Relaxed surfaces of OsAl2 (I4/mmm)

Miller indices refer to the conventional cell with roughly a = 3.2 Å, c = 8.3 Å. A slab's termination, or an adsorbate's site, needn't be the most stable one. Unless it was free, the lattice is the bulk crystal's, which may come from another functional.

A (001) slab (8 Al and 4 Os atoms), relaxed in r2SCAN:
12
Lattice="3.1568 0 0 0 3.1568 0 0 0 29.5259" pbc="T T F"
Al 0 0 7.227
Os 1.578 1.578 8.573
Al 0 0 9.882
Al 1.578 1.578 11.348
Os 0 0 12.687
Al 1.578 1.578 14.026
Al 0 0 15.5
Os 1.578 1.578 16.839
Al 0 0 18.178
Al 1.578 1.578 19.644
Os 0 0 20.953
Al 1.578 1.578 22.299

A (110) slab (14 Al and 7 Os atoms), relaxed in r2SCAN:
21
Lattice="4.4644 0 0 -2.2322 4.1551 0 0 0 27.7733" pbc="T T F"
Al 2.232 1.346 7.14
Al 0 2.809 7.14
Os 0 0 7.282
Al 0 1.335 9.415
Al 2.232 2.82 9.415
Os 2.232 0 9.455
Os 0 0 11.663
Al 2.232 1.339 11.652
Al 0 2.816 11.652
Os 2.232 0 13.887
Al 0 1.338 13.887
Al 2.232 2.817 13.887
Os 0 0 16.111
Al 2.232 1.339 16.121
Al 0 2.816 16.121
Os 2.232 0 18.318
Al 0 1.335 18.358
Al 2.232 2.82 18.358
Os 0 0 20.491
Al 2.232 1.346 20.634
Al 0 2.809 20.634

A (105) slab (20 Al and 10 Os atoms), relaxed in r2SCAN:
30
Lattice="3.1568 0 0 -1.5784 8.919 0 0 0 28.5173" pbc="T T F"
Al 0 1.387 7.315
Os 1.578 3.323 7.846
Al 0 5.294 7.899
Al 1.578 7.504 8.606
Os 1.578 0.571 9.207
Al 0 2.582 9.65
Al 1.578 4.681 10.072
Os 0 6.683 10.563
Al 1.578 8.67 11.043
Al 1.578 1.836 11.633
Os 0 3.867 12.049
Al 1.578 5.881 12.475
Al 0 7.967 13.073
Os 0 1.072 13.535
Al 1.578 3.101 13.982
Al 0 5.181 14.535
Os 1.578 7.21 14.982
Al 1.578 0.315 15.444
Al 0 2.401 16.042
Os 1.579 4.415 16.468
Al 0 6.446 16.884
Al 1.578 8.531 17.474
Os 1.578 1.599 17.955
Al 0 3.601 18.445
Al 1.578 5.7 18.867
Os 0 7.711 19.311
Al 0 0.777 19.911
Al 1.578 2.987 20.618
Os 0 4.959 20.671
Al 1.578 6.895 21.202
